Relaxed point defects in LaCoSi3 (I4mm)

Each is one defect in a periodic cell, named by the atoms that it adds and removes. Nearby atoms may have rearranged, and its site needn't be the most stable one. Unless it was free, the lattice is the bulk crystal's, which may come from another functional.

One La vacancy (Co10La9Si30), relaxed in r2SCAN:
49
Lattice="-8.3354 4.1677 0 -4.1677 -8.3354 0 4.1677 0 9.6382" pbc="T T T"
La -8.325 -4.195 0.006
La -4.146 -4.157 0.004
La -8.363 -0.013 0.005
La -4.182 0.023 0.006
Co -6.26 -6.233 1.528
Co -10.4 -2.074 1.526
Co -6.248 -2.082 1.516
Co -2.106 -2.091 1.531
Co -6.247 2.062 1.527
Si -4.162 -6.373 2.363
Si -10.547 -4.171 2.356
Si -0.006 -1.956 2.359
Si -1.957 0.007 2.36
Si -6.238 -4.156 2.477
Si -2.085 -4.169 2.483
Si -8.322 -2.091 2.475
Si -4.181 -2.075 2.483
Si -6.266 -0.011 2.483
Si -4.17 2.078 2.479
Si -8.34 -4.171 4.028
Si -4.167 -4.175 4.064
Si -8.334 -0.001 4.063
Si -4.177 0.001 4.065
Si -0.002 0.007 4.053
La -2.083 -6.268 4.82
La -2.077 -2.074 4.795
La -6.259 2.101 4.815
La -2.085 2.082 4.818
La -6.26 -2.095 4.863
Co -8.337 -4.169 6.287
Co -4.178 -4.173 6.343
Co 0.003 -4.178 6.342
Co -4.176 0.01 6.343
Co 0.009 0.005 6.341
Si -4.167 -6.251 7.299
Si -0.007 -6.297 7.347
Si -6.298 -4.183 7.348
Si -2.083 -4.157 7.282
Si -4.139 -2.085 7.286
Si -0.007 -2.082 7.285
Si -6.254 0.025 7.301
Si -2.087 -0.007 7.285
Si 2.129 0.002 7.345
Si -4.178 2.128 7.34
Si -1.955 -6.378 8.946
Si -6.381 -2.218 8.944
Si -2.085 -2.085 8.867
Si 2.202 -1.958 8.944
Si -2.219 2.206 8.945

One Co vacancy (Co9La10Si30), relaxed in r2SCAN:
49
Lattice="-8.3354 4.1677 0 -4.1677 -8.3354 0 4.1677 0 9.6382" pbc="T T T"
La -8.336 -4.151 0.03
La -4.164 -4.179 0.03
La -8.35 -0.008 0.027
La 0.015 0.007 0.088
Co -6.267 -6.235 1.511
Co -10.397 -2.075 1.528
Co -6.247 -2.075 1.51
Co -2.116 -2.087 1.509
Co -6.234 2.053 1.512
Si -4.165 -6.208 2.45
Si -2.151 0.007 2.445
Si -8.342 2.031 2.437
Si -10.356 -4.18 2.454
Si -6.248 -4.156 2.478
Si -2.091 -4.165 2.481
Si -8.32 -2.077 2.487
Si -4.183 -2.064 2.479
Si -6.246 -0.012 2.485
Si -4.167 2.069 2.476
Si 0.001 -0.008 3.766
Si -8.304 -4.182 4.058
Si -4.157 -4.141 4.056
Si -8.349 -0.028 4.057
Si -4.198 0.015 4.07
La -2.1 -6.276 4.84
La -6.252 -2.084 4.834
La -2.068 -2.063 4.832
La -6.274 2.104 4.841
La -2.061 2.062 4.836
Co -8.321 -4.168 6.343
Co -4.172 -4.158 6.341
Co -0.002 -4.182 6.341
Co -4.176 0.002 6.347
Si 0.009 -6.261 7.313
Si -4.183 -6.174 7.346
Si -6.251 -4.167 7.313
Si -2.085 -4.168 7.299
Si -0.006 -2.165 7.344
Si -4.171 -2.08 7.303
Si -6.257 -0.007 7.302
Si -2.156 -0.006 7.342
Si -4.165 2.089 7.313
Si 2.182 0.013 7.364
Si -2.082 -6.246 8.868
Si -6.251 -2.086 8.872
Si -2.084 -2.09 8.863
Si 2.086 -2.083 8.866
Si -2.09 2.085 8.873
La -0.003 0 9.618

One Si vacancy (Co10La10Si29), relaxed in r2SCAN:
49
Lattice="-8.3354 4.1677 0 -4.1677 -8.3354 0 4.1677 0 9.6382" pbc="T T T"
La 0.001 0 0.11
Co -6.243 -6.255 1.53
Co -10.425 -2.093 1.529
Co -6.251 -2.084 1.52
Co -2.079 -2.075 1.531
Co -6.262 2.088 1.529
Si -4.167 -6.07 2.459
Si -10.235 -4.171 2.456
Si -6.21 -4.166 2.469
Si -2.083 -4.169 2.466
Si -8.334 -2.124 2.468
Si -4.171 -2.038 2.469
Si -6.293 -0.002 2.469
Si -2.271 0.006 2.46
Si -8.339 1.898 2.459
Si -4.169 2.083 2.465
Si -8.338 -4.188 4.067
Si -4.149 -4.174 4.071
Si -8.354 0.002 4.072
Si -4.166 0.023 4.075
La -2.104 -6.288 4.835
La -6.253 -2.085 4.827
La -2.063 -2.047 4.824
La -6.288 2.109 4.833
La -2.051 2.064 4.833
Co -8.32 -4.174 6.343
Co -4.167 -4.153 6.346
Co -0.002 -4.19 6.347
Co -4.186 0.013 6.348
Co 0.008 0.005 6.488
Si -0.005 -6.276 7.308
Si -4.163 -6.227 7.297
Si -6.257 -4.175 7.306
Si -2.081 -4.165 7.277
Si -4.159 -2.075 7.283
Si -0.002 -2.103 7.288
Si -6.26 0.007 7.289
Si -2.106 0.001 7.29
Si 2.122 0.002 7.318
Si -4.173 2.099 7.304
Si -2.068 -6.262 8.889
Si -6.265 -2.102 8.891
Si -2.085 -2.082 8.865
Si 2.094 -2.07 8.89
Si -2.102 2.096 8.889
La -4.143 -4.169 9.621
La 0.004 -4.148 9.621
La -4.179 -0.024 9.62
La -0.022 0.006 9.626
